Relaxed crystal structures

Mg2(PO4)(OH) (Pnma), relaxed in r2SCAN:
{"group": "Pnma", "cell": {"a": 8.24, "b": 6.137, "c": 7.391}, "sites": [["Mg", "4a", 0, 0, 0], ["Mg", "4c", 0.177, 0.25, 0.4226], ["H", "4c", 0.4478, 0.25, 0.2348], ["P", "4c", 0.3237, 0.25, 0.8331], ["O", "4c", 0.0413, 0.25, 0.186], ["O", "4c", 0.3651, 0.25, 0.6268], ["O", "4c", 0.4803, 0.25, 0.9387], ["O", "8d", 0.2218, 0.0456, 0.8753]]}

Mg(OH)2 (P-3m1), relaxed in r2SCAN:
{"group": "P-3m1", "cell": {"a": 3.144, "c": 4.676}, "sites": [["Mg", "1a", 0, 0, 0], ["O", "2d", "1/3", "2/3", 0.2217], ["H", "2d", "1/3", "2/3", 0.427]]}

Mg7O6(OH)2 (P-3m1), relaxed in r2SCAN:
{"group": "P-3m1", "cell": {"a": 3.001, "c": 19.293}, "sites": [["Mg", "1a", 0, 0, 0], ["O", "2d", "1/3", "2/3", 0.0627], ["Mg", "2d", "2/3", "1/3", 0.1254], ["O", "2c", 0, 0, 0.1881], ["Mg", "2d", "1/3", "2/3", 0.2508], ["O", "2d", "2/3", "1/3", 0.3137], ["Mg", "2c", 0, 0, 0.3767], ["O", "2d", "1/3", "2/3", 0.4319], ["H", "2d", "1/3", "2/3", 0.4815]]}

LiMgAlO3 (C2/m), relaxed in r2SCAN:
{"group": "C2/m", "cell": {"a": 4.984, "b": 8.531, "c": 5.048, "beta": 110.01}, "sites": [["Al", "4g", 0, 0.1689, 0], ["Mg", "2b", 0, 0.5, 0], ["Mg", "2c", 0, 0, 0.5], ["Li", "4h", 0, 0.6669, 0.5], ["O", "4i", 0.2215, 0, 0.2281], ["O", "8j", 0.2567, 0.3267, 0.2227]]}

LiMgAlO3 (Imm2), relaxed in r2SCAN:
{"group": "Imm2", "cell": {"a": 2.846, "b": 3.978, "c": 8.787}, "sites": [["Al", "2a", 0, 0, 0], ["Mg", "2a", 0, 0, 0.325], ["Li", "2a", 0, 0, 0.6541], ["O", "2b", 0, 0.5, 0.9922], ["O", "2b", 0, 0.5, 0.355], ["O", "2b", 0, 0.5, 0.6499]]}

Mg3O2(OH)2 (R-3m), relaxed in r2SCAN:
{"group": "R-3m", "cell": {"a": 3.036, "c": 28.713}, "sites": [["Mg", "3a", 0, 0, 0], ["Mg", "6c", 0, 0, 0.4176], ["O", "6c", 0, 0, 0.2913], ["O", "6c", 0, 0, 0.121], ["H", "6c", 0, 0, 0.1544]]}
